Relaxed surfaces of Co2TiSn (Fm-3m)

Miller indices refer to the conventional cell with roughly a = 6.0 Å. A slab's termination, or an adsorbate's site, needn't be the most stable one. Unless it was free, the lattice is the bulk crystal's, which may come from another functional.

A (110) slab (10 Co, 5 Sn and 5 Ti atoms, net moment 8.4 μB), relaxed in r2SCAN:
20
Lattice="4.2826 0 0 0 6.0565 0 0 0 23.2652" pbc="T T F"
Sn 0 0 7.137
Ti 0 3.028 7.436
Co 2.141 1.507 7.469
Co 2.141 4.55 7.469
Ti 2.141 0 9.449
Co 0 1.504 9.459
Sn 2.141 3.028 9.531
Co 0 4.552 9.459
Sn 0 0 11.633
Co 2.141 1.508 11.633
Ti 0 3.028 11.633
Co 2.141 4.548 11.633
Sn 2.141 3.028 13.734
Ti 2.141 0 13.816
Co 0 1.504 13.806
Co 0 4.552 13.806
Co 2.141 1.507 15.797
Ti 0 3.028 15.83
Co 2.141 4.55 15.797
Sn 0 0 16.128

A (331) slab (32 Co, 16 Sn and 16 Ti atoms, net moment 25.1 μB), relaxed in r2SCAN:
64
Lattice="8.5652 0 0 2.1413 9.3337 0 0 0 25.8156" pbc="T T F"
Ti 4.253 2.768 7.625
Sn 6.434 9.136 7.769
Co 2.274 1.32 7.954
Co 6.34 1.255 8.002
Sn 2.139 9.277 7.968
Co 8.555 7.825 8.479
Co 4.267 7.887 8.508
Ti 2.174 6.402 8.832
Ti 6.409 6.388 8.82
Co 4.281 4.883 9.116
Co 8.551 5.079 9.183
Sn 2.035 3.501 9.262
Sn 6.517 3.488 9.254
Co 8.565 1.93 9.749
Co 4.281 1.948 9.76
Ti 2.153 0.495 10.123
Ti 6.406 0.503 10.15
Co 2.154 8.335 10.48
Co 6.419 8.348 10.456
Sn 4.292 6.868 10.854
Sn 8.565 6.921 10.882
Co 2.14 5.403 11.153
Co 6.432 5.387 11.16
Ti 4.288 3.906 11.494
Ti 8.559 3.915 11.482
Co 2.147 2.488 11.812
Co 6.418 2.486 11.823
Sn 4.277 0.989 12.228
Sn 8.569 1.002 12.203
Co 4.276 8.848 12.571
Co 8.569 8.866 12.583
Ti 2.147 7.373 12.915
Ti 6.418 7.365 12.901
Co 4.289 5.889 13.244
Co 8.561 5.871 13.233
Sn 2.147 4.414 13.587
Sn 6.42 4.402 13.613
Co 4.277 2.915 14.004
Co 8.571 2.917 13.993
Ti 2.136 1.498 14.322
Ti 6.43 1.488 14.334
Co 4.284 0.001 14.662
Co 8.557 0.017 14.655
Sn 8.565 7.816 14.933
Sn 4.273 7.869 14.962
Co 6.411 6.402 15.336
Co 2.146 6.389 15.36
Ti 4.271 4.909 15.692
Ti 8.583 4.901 15.665
Co 2.143 3.455 16.056
Co 6.424 3.474 16.067
Co 6.438 0.325 16.633
Sn 4.388 1.903 16.554
Sn 8.472 1.916 16.562
Co 2.143 0.521 16.7
Ti 2.156 8.349 16.996
Ti 6.391 8.335 16.984
Co 4.298 6.85 17.308
Co 8.575 6.912 17.336
Co 8.649 4.149 17.814
Sn 6.426 5.46 17.847
Co 4.15 4.084 17.861
Sn 2.131 5.602 18.047
Ti 2.17 2.635 18.191

A (111) slab (12 Co, 6 Sn and 6 Ti atoms, net moment 9.9 μB), relaxed in r2SCAN:
24
Lattice="4.2826 0 0 0 7.4176 0 0 0 25.1901" pbc="T T F"
Ti 0 2.457 7.586
Co 2.141 1.299 8.377
Co 0 4.831 8.384
Sn 2.141 3.767 9.045
Sn 0 7.345 8.992
Co 0 2.45 9.961
Co 2.141 6.218 9.995
Ti 0 4.953 10.843
Ti 2.141 1.221 10.856
Co 2.141 3.708 11.707
Co 0 7.415 11.694
Sn 0 2.473 12.595
Sn 2.141 6.181 12.595
Co 2.141 1.237 13.483
Co 0 4.948 13.497
Ti 2.141 3.724 14.334
Ti 0 7.41 14.347
Co 0 2.495 15.229
Co 2.141 6.145 15.195
Sn 2.141 1.178 16.145
Sn 0 5.018 16.198
Co 0 0.115 16.806
Co 2.141 3.646 16.813
Ti 0 2.488 17.605

A (221) slab (22 Co, 11 Sn and 11 Ti atoms, net moment 15.3 μB), relaxed in r2SCAN:
44
Lattice="4.2826 0 0 0 12.8477 0 0 0 25.8035" pbc="T T F"
Co 2.141 1.198 7.565
Sn 0 12.643 7.76
Ti 2.141 6.504 8.091
Co 2.141 11.317 8.443
Co 0 5.071 8.477
Sn 2.141 3.562 8.648
Ti 0 9.947 8.967
Co 0 2.125 9.275
Co 2.141 8.591 9.411
Ti 2.141 0.704 9.84
Sn 0 7.204 9.871
Co 2.141 5.717 10.355
Co 0 12.09 10.373
Ti 0 4.268 10.841
Sn 2.141 10.708 10.931
Co 2.141 2.886 11.315
Co 0 9.286 11.44
Sn 0 1.439 11.82
Ti 2.141 7.836 11.951
Co 2.141 0.019 12.383
Co 0 6.436 12.406
Sn 2.141 4.996 12.902
Ti 0 11.42 12.902
Co 0 3.556 13.397
Co 2.141 9.974 13.421
Ti 2.141 2.156 13.853
Sn 0 8.554 13.983
Co 0 0.707 14.363
Co 2.141 7.106 14.489
Sn 2.141 12.133 14.872
Ti 0 5.725 14.963
Co 2.141 4.276 15.448
Co 0 10.75 15.431
Sn 0 2.789 15.933
Ti 2.141 9.289 15.964
Co 2.141 1.401 16.393
Co 0 7.868 16.529
Ti 0 0.046 16.836
Sn 2.141 6.431 17.155
Co 0 4.922 17.327
Co 2.141 11.523 17.361
Ti 2.141 3.489 17.713
Sn 0 10.197 18.043
Co 2.141 8.794 18.238
